Relaxed structures from a DFT study of Si3N4 (P63/m)

They can include metastable forms and reference structures, such as a clean host or a free molecule. Learned potentials proposed many of the starting structures, and made any amorphous part.

A crystal (Si3N4), relaxed in rev-vdW-DF2:
{"group": "P6_3/m", "cell": {"a": 7.639, "c": 2.92}, "sites": [["N", "2c", "1/3", "2/3", 0.25], ["N", "6h", 0.0302, 0.7, 0.75], ["Si", "6h", 0.1743, 0.7682, 0.25]]}

A crystal (Si3N4), relaxed in rev-vdW-DF2:
{"group": "P31c", "cell": {"a": 7.788, "c": 5.646}, "sites": [["N", "2a", 0, 0, 0.0102], ["N", "2b", "1/3", "2/3", 0.8607], ["N", "6c", 0.0035, 0.6849, 0.7646], ["N", "6c", 0.0456, 0.39, 0.5313], ["Si", "6c", 0.0821, 0.512, 0.8041], ["Si", "6c", 0.0861, 0.8326, 0.511]]}
